Relaxed point defects in AgZr7Ga2 (P4/mmm)

Each is one defect in a periodic cell, named by the atoms that it adds and removes. Nearby atoms may have rearranged, and its site needn't be the most stable one. Unless it was free, the lattice is the bulk crystal's, which may come from another functional.

One Ga vacancy (Ag10Ga19Zr70), relaxed in PBEsol:
99
Lattice="8.5657 -4.2829 0 4.2829 8.5657 0 8.5657 -12.8486 21.4236" pbc="T T T"
Ag 8.566 -4.283 0.002
Ag 6.425 -2.143 0.002
Ag 4.283 0.001 0.002
Ag 8.565 -0.001 0.002
Ag 2.14 2.142 0.002
Ag 6.424 2.141 0.001
Ag 10.708 2.141 0.002
Ag 4.283 4.283 0.002
Ag 8.566 4.283 0.002
Ag 6.425 6.426 0.002
Zr 4.279 -2.142 2.126
Zr 8.559 -2.145 2.128
Zr 2.136 0.003 2.132
Zr 6.422 0.001 2.131
Zr 10.705 0 2.129
Zr 4.281 2.141 2.127
Zr 8.561 2.141 2.128
Zr 12.849 2.144 2.127
Zr 6.422 4.282 2.131
Zr 10.708 4.279 2.132
Ga 8.564 -4.283 4.245
Zr 2.141 -2.145 4.248
Zr 6.421 -2.138 4.248
Zr 10.709 -2.138 4.248
Ga 4.279 -0.001 4.217
Ga 8.565 -0.002 4.217
Ga 12.846 0.003 4.217
Zr 10.703 2.138 4.248
Ga 8.566 4.284 4.217
Zr 6.422 2.142 4.253
Zr 8.562 -6.441 6.395
Zr 6.405 -4.281 6.391
Zr 10.725 -4.286 6.391
Zr 4.281 -2.142 6.41
Zr 8.567 -2.123 6.393
Zr 12.849 -2.141 6.419
Zr 6.422 0.001 6.419
Zr 10.706 0 6.409
Zr 14.989 -0.002 6.418
Zr 8.562 2.141 6.419
Zr 10.723 -6.451 8.555
Zr 6.396 -6.441 8.553
Ga 4.317 -4.278 8.554
Ga 12.814 -4.288 8.555
Zr 6.408 -2.116 8.553
Zr 10.734 -2.127 8.554
Zr 14.989 -2.142 8.554
Ga 8.57 -0.035 8.554
Ga 12.842 0.034 8.554
Zr 10.706 -8.569 10.706
Zr 8.564 -6.449 10.733
Zr 12.85 -6.425 10.714
Zr 6.4 -4.281 10.733
Zr 10.733 -4.285 10.733
Zr 14.992 -4.28 10.705
Zr 8.569 -2.116 10.735
Zr 12.851 -2.143 10.706
Zr 10.707 0 10.714
Zr 8.563 2.142 10.706
Ga 8.567 -4.283 12.823
Ga 8.565 -8.564 12.859
Ga 12.851 -8.564 12.859
Zr 6.424 -6.424 12.868
Zr 10.708 -6.425 12.867
Zr 14.99 -6.423 12.868
Ga 12.848 -4.284 12.859
Ga 17.134 -4.284 12.86
Zr 10.708 -2.141 12.868
Zr 14.991 -2.141 12.863
Zr 12.85 -10.707 15.007
Zr 6.425 -8.566 15.012
Zr 10.709 -8.565 15.007
Zr 14.996 -8.567 15.011
Zr 8.569 -6.42 15.01
Zr 12.85 -6.424 15.009
Zr 17.13 -6.429 15.009
Zr 10.704 -4.281 15.01
Zr 14.991 -4.282 15.008
Zr 12.85 -2.141 15.006
Ga 12.85 -12.848 17.216
Zr 10.709 -10.707 17.172
Zr 14.992 -10.708 17.174
Ga 8.567 -8.566 17.216
Ga 12.851 -8.565 17.217
Ga 17.133 -8.566 17.215
Zr 10.709 -6.424 17.173
Zr 14.991 -6.424 17.173
Zr 19.274 -6.424 17.173
Ga 12.85 -4.282 17.216
Zr 10.711 -12.848 19.295
Zr 14.992 -12.849 19.297
Zr 8.569 -10.708 19.298
Zr 12.851 -10.705 19.3
Zr 17.135 -10.707 19.3
Zr 10.708 -8.566 19.296
Zr 14.993 -8.565 19.297
Zr 19.275 -8.566 19.296
Zr 12.852 -6.423 19.299
Zr 17.135 -6.424 19.3
